Relaxed surfaces of Na2CdGeS4 (Pmn21)

Miller indices refer to the conventional cell with roughly a = 8.0 Å, b = 7.7 Å, c = 6.9 Å. A slab's termination, or an adsorbate's site, needn't be the most stable one. Unless it was free, the lattice is the bulk crystal's, which may come from another functional.

A (110) slab (4 Cd, 4 Ge, 8 Na and 16 S atoms), relaxed in r2SCAN with the first 16 atoms held:
32
Lattice="6.6706 0 0 0 11.0009 0 0 0 24.5259" pbc="T T F"
Ge 0.071 7.4 9.992
S 4.533 7.418 10.01
S 0.709 5.301 10.439
Na 3.453 5.01 10.457
S 4.044 0.48 11.127
Na 0.118 0.459 11.418
S 0.89 8.838 11.448
Cd 3.445 9.004 11.616
Cd 0.11 4.781 12.91
Na 3.453 2.326 13.108
S 4.225 4.947 13.078
S 0.709 2.304 13.399
S 4.044 8.484 14.087
Na 0.118 8.775 14.069
S 1.198 6.367 14.516
Ge 3.407 6.385 14.533
S 4.241 10.741 7.453
Na 3.361 8.222 7.738
S 0.647 7.851 7.887
Cd 6.568 10.222 8.139
Na 0.073 3.527 8.433
S 4.059 3.148 8.633
S 1.209 1.133 8.938
Ge 3.468 1.11 9.035
Ge 0.132 1.674 15.491
S 4.544 1.652 15.588
S 0.724 10.637 15.893
Na 3.408 10.258 16.093
Cd 3.233 3.563 16.387
S 3.982 5.934 16.639
Na 0.026 5.563 16.788
S 0.906 3.044 17.073

A (010) slab (4 Cd, 4 Ge, 8 Na and 16 S atoms), relaxed in r2SCAN:
32
Lattice="6.6706 0 0 0 7.8266 0 0 0 27.7666" pbc="T T F"
S 0.634 1.809 7.486
S 0.634 6.017 7.486
Na 3.322 1.982 7.686
Na 3.322 5.844 7.686
Ge 0.115 0 8.688
S 4.569 0 8.852
Cd 0.18 3.913 8.916
S 4.283 3.913 9.278
S 0.946 0 10.745
Cd 3.482 0 11.109
S 1.221 3.913 11.212
Ge 3.425 3.913 11.313
S 4.058 2.114 12.483
S 4.058 5.712 12.483
Na 0.141 1.876 12.569
Na 0.141 5.95 12.569
Na 3.476 2.037 15.198
Na 3.476 5.79 15.198
S 0.722 1.799 15.283
S 0.722 6.028 15.283
Ge 0.089 0 16.454
S 4.557 0 16.554
Cd 0.146 3.913 16.658
S 4.281 3.913 17.021
S 0.947 0 18.488
Cd 3.515 0 18.851
S 1.234 3.913 18.915
Ge 3.45 3.913 19.078
Na 6.658 1.931 20.081
Na 6.658 5.895 20.081
S 3.969 2.104 20.28
S 3.969 5.723 20.28

A (120) slab (6 Cd, 6 Ge, 12 Na and 24 S atoms), relaxed in r2SCAN with the first 22 atoms held:
48
Lattice="6.6706 0 0 0 17.4581 0 0 0 26.4901" pbc="T T F"
S 0.709 9.28 11.145
S 0.89 16.095 11.352
Cd 0.11 11.785 11.461
Cd 3.445 16.2 11.563
S 4.225 11.889 11.672
S 4.044 1.247 11.879
Na 0.118 1.135 12.149
Na 3.453 5.757 12.671
S 0.709 6.039 12.746
Ge 0.071 8.172 12.983
S 4.533 8.183 13.006
S 1.198 12.784 13.485
Ge 3.407 12.795 13.507
S 4.044 14.928 13.745
Na 0.118 15.21 13.819
Na 3.453 2.374 14.341
S 0.709 2.262 14.611
S 0.89 9.078 14.818
Cd 0.11 4.767 14.927
Cd 3.445 9.182 15.029
S 4.225 4.872 15.138
S 4.044 11.687 15.345
Na 3.364 16.779 7.588
S 0.704 16.215 7.684
S 4.309 1.744 8.161
Cd 6.595 0.908 8.681
S 0.597 12.965 9.236
Na 3.302 13 9.41
Ge 0.096 15.098 9.522
S 4.546 15.316 9.488
S 1.229 2.538 9.983
Ge 3.485 2.509 10.091
Na 0.083 4.966 10.287
S 4.061 4.575 10.359
Na 3.394 9.413 11.009
Na 0.059 11.553 15.481
S 0.726 16.392 16.131
Na 3.418 16.001 16.203
Ge 0.149 1 16.399
S 4.564 0.97 16.507
S 1.211 5.651 17.002
Ge 3.431 5.868 16.968
Na 6.637 7.967 17.081
S 3.932 8.002 17.254
Cd 3.26 2.601 17.809
S 0.974 1.765 18.329
S 4.039 4.752 18.806
Na 0.029 4.188 18.902

A (230) slab (10 Cd, 10 Ge, 20 Na and 40 S atoms), relaxed in r2SCAN with the first 42 atoms held:
80
Lattice="6.6706 0 0 0 28.1132 0 0 0 27.862" pbc="T T F"
S 1.198 12.609 11.733
S 4.044 14.769 11.727
Na 3.453 19.709 11.714
Na 0.118 0.884 11.843
Na 3.453 5.536 11.791
S 0.709 5.825 11.831
Ge 0.071 7.97 11.804
S 4.533 7.984 11.825
Ge 3.407 12.623 11.754
Na 0.118 15.058 11.766
S 0.709 19.631 11.996
Cd 0.11 22.156 12
S 4.225 22.286 12.197
S 0.89 9.096 13.513
Cd 3.445 9.225 13.709
S 4.044 11.75 13.714
Na 3.453 2.384 13.867
Na 3.453 16.324 13.944
S 1.198 23.397 13.885
Ge 3.407 23.411 13.906
S 4.044 25.557 13.879
Na 0.118 25.846 13.918
Na 0.118 11.672 13.995
S 0.709 16.613 13.983
Ge 0.071 18.759 13.956
S 4.533 18.772 13.977
S 0.709 2.306 14.148
Cd 0.11 4.831 14.153
S 4.225 4.961 14.349
S 0.89 19.884 15.665
Cd 3.445 20.013 15.862
S 4.044 22.538 15.866
S 1.198 6.073 16.037
S 4.044 8.232 16.031
Na 3.453 13.172 16.019
Ge 0.071 1.434 16.108
S 4.533 1.447 16.129
Ge 3.407 6.086 16.058
Na 0.118 8.521 16.071
Na 0.118 22.461 16.148
Na 3.453 27.112 16.096
S 0.709 27.401 16.135
Na 3.298 26.602 7.525
S 0.631 26.015 7.63
S 4.305 0.947 7.825
Cd 6.587 0.151 8.447
S 1.22 1.959 9.505
Na 0.079 4.404 9.544
Ge 3.474 1.93 9.643
S 0.535 22.98 9.606
Ge 0.029 25.131 9.592
S 4.484 25.376 9.583
S 4.065 4.01 9.701
Na 3.348 9.077 9.688
S 0.635 8.756 9.794
Na 3.232 23.086 9.827
S 4.175 11.62 9.919
Cd 6.502 11.013 10.466
S 0.842 26.371 11.249
S 4.021 0.88 11.567
Cd 3.416 26.508 11.577
S 0.686 13.177 16.295
Cd 0.08 15.662 16.285
S 4.178 15.798 16.613
Cd 3.167 3.043 17.396
S 0.84 2.436 17.943
Na 6.567 19.084 18.035
S 3.97 5.301 18.068
Na 0.013 4.98 18.174
S 0.73 10.047 18.161
Ge 0.138 12.127 18.219
Na 3.414 9.652 18.318
S 1.149 16.794 18.279
Ge 3.364 17.039 18.27
S 3.87 19.19 18.256
S 4.556 12.098 18.357
Cd 3.252 13.906 19.415
S 0.97 13.109 20.037
S 3.967 16.155 20.232
Na 6.633 15.568 20.337
